Relaxed crystal structures

W13Mo3S31 (R3m), relaxed in r2SCAN+rVV10:
{"group": "R3m", "cell": {"a": 12.63, "c": 18.714}, "sites": [["Mo", "9b", 0.9192, 0.0808, 0.1655], ["W", "9b", 0.1656, 0.8344, 0.1678], ["W", "9b", 0.4168, 0.5832, 0.1692], ["W", "3a", 0, 0, 0.8368], ["W", "18c", 0.4155, 0.083, 0.1695], ["S", "3a", 0, 0, 0.0818], ["S", "9b", 0.2503, 0.7497, 0.0853], ["S", "9b", 0.7499, 0.2501, 0.0864], ["S", "9b", 0.5003, 0.4997, 0.0859], ["S", "18c", 0.2505, 0.0013, 0.0841], ["S", "9b", 0.2492, 0.7508, 0.2522], ["S", "9b", 0.7506, 0.2494, 0.2534], ["S", "9b", 0.4998, 0.5002, 0.2531], ["S", "18c", 0.2436, -0.0006, 0.2512]]}

W10S19 (Pmc21), relaxed in r2SCAN+rVV10:
{"group": "Pmc2_1", "cell": {"a": 3.178, "b": 6.533, "c": 51.003}, "sites": [["W", "2a", 0, 0.4007, 0.0217], ["W", "2b", 0.5, 0.5307, 0.0692], ["W", "2a", 0, 0.6686, 0.1203], ["W", "2b", 0.5, 0.7965, 0.1716], ["W", "2a", 0, 0.921, 0.223], ["W", "2b", 0.5, 0.0442, 0.2745], ["W", "2a", 0, 0.1679, 0.3259], ["W", "2b", 0.5, 0.2939, 0.3773], ["W", "2a", 0, 0.4253, 0.4287], ["W", "2b", 0.5, 0.566, 0.4791], ["S", "2b", 0.5, 0.6731, 0.0223], ["S", "2a", 0, 0.8021, 0.0762], ["S", "2b", 0.5, 0.9387, 0.128], ["S", "2a", 0, 0.0663, 0.1796], ["S", "2b", 0.5, 0.1905, 0.2312], ["S", "2a", 0, 0.3137, 0.2826], ["S", "2b", 0.5, 0.4375, 0.3339], ["S", "2a", 0, 0.5636, 0.385], ["S", "2b", 0.5, 0.698, 0.4351], ["S", "2a", 0, 0.833, 0.4865], ["S", "2b", 0.5, 0.2019, 0.0466], ["S", "2a", 0, 0.3523, 0.0962], ["S", "2b", 0.5, 0.4843, 0.1467], ["S", "2a", 0, 0.6101, 0.1978], ["S", "2b", 0.5, 0.7338, 0.2491], ["S", "2a", 0, 0.8571, 0.3006], ["S", "2b", 0.5, 0.9818, 0.3522], ["S", "2a", 0, 0.1112, 0.4039], ["S", "2b", 0.5, 0.2486, 0.4561]]}

W19S36 (R3), relaxed in r2SCAN+rVV10:
{"group": "R3", "cell": {"a": 13.697, "c": 18.742}, "sites": [["W", "9b", 0.126, 0.0157, 0.1665], ["W", "9b", 0.7232, 0.9656, 0.1667], ["W", "9b", 0.2963, 0.9133, 0.1667], ["W", "9b", 0.4004, 0.1733, 0.1665], ["W", "9b", 0.5622, 0.0704, 0.1667], ["W", "9b", 0.4565, 0.8075, 0.1672], ["W", "3a", 0, 0, 0.8328], ["S", "9b", 0.1534, 0.8992, 0.0832], ["S", "9b", 0.8486, 0.1028, 0.0831], ["S", "9b", 0.4204, 0.0521, 0.083], ["S", "9b", 0.5805, 0.9474, 0.0834], ["S", "9b", 0.315, 0.7896, 0.0836], ["S", "9b", 0.6858, 0.2102, 0.0828], ["S", "9b", 0.1532, 0.8994, 0.2501], ["S", "9b", 0.8488, 0.1031, 0.25], ["S", "9b", 0.4205, 0.0524, 0.2502], ["S", "9b", 0.581, 0.9482, 0.2504], ["S", "9b", 0.3148, 0.7903, 0.2506], ["S", "9b", 0.6859, 0.211, 0.2501]]}

W17Mo3S38 (Imm2), relaxed in r2SCAN+rVV10:
{"group": "Imm2", "cell": {"a": 15.745, "b": 12.665, "c": 10.878}, "sites": [["Mo", "2a", 0, 0, 0.1501], ["Mo", "4c", 0.09, 0, 0.9246], ["W", "4c", 0.1972, 0, 0.1646], ["W", "4c", 0.3991, 0, 0.1661], ["W", "4c", 0.0986, 0, 0.4142], ["W", "4c", 0.2988, 0, 0.4171], ["W", "2b", 0, 0.5, 0.9163], ["W", "2a", 0, 0, 0.6699], ["W", "4c", 0.198, 0, 0.6686], ["W", "4c", 0.3994, 0, 0.6669], ["W", "4c", 0.2972, 0, 0.9164], ["W", "2b", 0, 0.5, 0.417], ["S", "8e", 0.1931, 0.1232, -0.0013], ["S", "8e", 0.3985, 0.1236, -0.0007], ["S", "8e", 0.0958, 0.1232, 0.242], ["S", "8e", 0.2985, 0.1234, 0.2494], ["S", "4d", 0, 0.3765, 0.749], ["S", "4d", 0, 0.1235, 0.5001], ["S", "8e", 0.1982, 0.1238, 0.5001], ["S", "8e", 0.3998, 0.1239, 0.4998], ["S", "8e", 0.0969, 0.1233, 0.7585], ["S", "8e", 0.2986, 0.1237, 0.75], ["S", "4d", 0, 0.3765, 0.2502]]}

W10Se19 (Imm2), relaxed in r2SCAN+rVV10:
{"group": "Imm2", "cell": {"a": 16.355, "b": 13.388, "c": 11.296}, "sites": [["W", "2a", 0, 0, 0.1438], ["W", "4c", 0.0854, 0, 0.9299], ["W", "4c", 0.197, 0, 0.1658], ["W", "4c", 0.3987, 0, 0.1672], ["W", "4c", 0.0981, 0, 0.4155], ["W", "4c", 0.2985, 0, 0.4182], ["W", "2b", 0, 0.5, 0.9173], ["W", "2a", 0, 0, 0.6718], ["W", "4c", 0.1977, 0, 0.6703], ["W", "4c", 0.3993, 0, 0.6679], ["W", "4c", 0.2967, 0, 0.9173], ["W", "2b", 0, 0.5, 0.4184], ["Se", "8e", 0.1918, 0.1242, 0.9996], ["Se", "8e", 0.3981, 0.1248, 1.0003], ["Se", "8e", 0.0949, 0.1242, 0.2422], ["Se", "8e", 0.298, 0.1247, 0.2505], ["Se", "4d", 0, 0.3755, 0.7498], ["Se", "4d", 0, 0.1249, 0.5023], ["Se", "8e", 0.1977, 0.1249, 0.5015], ["Se", "8e", 0.3997, 0.1251, 0.5007], ["Se", "8e", 0.0966, 0.1243, 0.7617], ["Se", "8e", 0.2985, 0.125, 0.751], ["Se", "4d", 0, 0.3754, 0.2514]]}

W9S16 (Cmcm), relaxed in r2SCAN+rVV10:
{"group": "Cmcm", "cell": {"a": 9.324, "b": 16.153, "c": 12.542}, "sites": [["W", "4c", 0, 0.8794, 0.25], ["W", "8g", 0.1512, 0.7282, 0.25], ["W", "4c", 0, 0.5582, 0.25], ["W", "8g", 0.3307, 0.8888, 0.25], ["W", "4c", 0, 0.2227, 0.25], ["W", "8g", 0.334, 0.5567, 0.25], ["S", "16h", 0.3247, 0.7776, 0.1249], ["S", "16h", 0.1609, 0.9414, 0.1248], ["S", "16h", 0.1636, 0.6168, 0.1248], ["S", "8f", 0, 0.1122, 0.1242], ["S", "8f", 0, 0.4452, 0.1247]]}

W9S17 (C2/m), relaxed in r2SCAN+rVV10:
{"group": "C2/m", "cell": {"a": 16.313, "b": 9.418, "c": 12.535, "beta": 90.16}, "sites": [["W", "4i", 0.8852, 0, 0.2481], ["W", "8j", 0.7249, 0.1602, 0.248], ["W", "4i", 0.5573, 0, 0.2508], ["W", "8j", 0.8888, 0.3315, 0.2507], ["W", "4i", 0.2226, 0, 0.2526], ["W", "8j", 0.5563, 0.3337, 0.2531], ["S", "4i", 0.7781, 0, 0.1194], ["S", "8j", 0.7768, 0.3323, 0.1256], ["S", "8j", 0.945, 0.1642, 0.1258], ["S", "8j", 0.6124, 0.1682, 0.1258], ["S", "4i", 0.1113, 0, 0.1282], ["S", "4i", 0.4448, 0, 0.1261], ["S", "8j", 0.7787, 0.3263, 0.3757], ["S", "8j", 0.9415, 0.1635, 0.376], ["S", "8j", 0.6155, 0.1627, 0.3759], ["S", "4i", 0.1123, 0, 0.3789], ["S", "4i", 0.4452, 0, 0.3754]]}

InW3Re3S8 (R3), relaxed in r2SCAN+rVV10:
{"group": "R3", "cell": {"a": 9.241, "c": 11.403}, "sites": [["In", "3a", 0, 0, 0], ["W", "9b", 0.011, 0.1696, 0.3996], ["Re", "9b", 0.9885, 0.8308, 0.5904], ["S", "9b", 0.3261, 0.2923, 0.4089], ["S", "9b", 0.6815, 0.7119, 0.5837], ["S", "3a", 0, 0, 0.2379], ["S", "3a", 0, 0, 0.7484]]}

W9Se6S11 (C2/m), relaxed in r2SCAN+rVV10:
{"group": "C2/m", "cell": {"a": 16.508, "b": 9.535, "c": 12.835, "beta": 89.61}, "sites": [["W", "4i", 0.8814, 0, 0.2406], ["W", "8j", 0.7239, 0.1576, 0.2405], ["W", "4i", 0.5545, 0, 0.2427], ["W", "8j", 0.8875, 0.3331, 0.2428], ["W", "4i", 0.2195, 0, 0.2443], ["W", "8j", 0.5549, 0.3353, 0.2451], ["S", "4i", 0.7771, 0, 0.114], ["S", "8j", 0.7757, 0.3317, 0.1233], ["S", "8j", 0.9438, 0.1637, 0.1235], ["S", "8j", 0.6118, 0.1683, 0.1234], ["S", "4i", 0.1101, 0, 0.1228], ["S", "4i", 0.4438, 0, 0.121], ["Se", "8j", 0.7758, 0.3272, 0.3763], ["Se", "8j", 0.9388, 0.1635, 0.3768], ["Se", "8j", 0.6124, 0.1626, 0.3766], ["S", "4i", 0.1094, 0, 0.3665], ["S", "4i", 0.4426, 0, 0.3634]]}
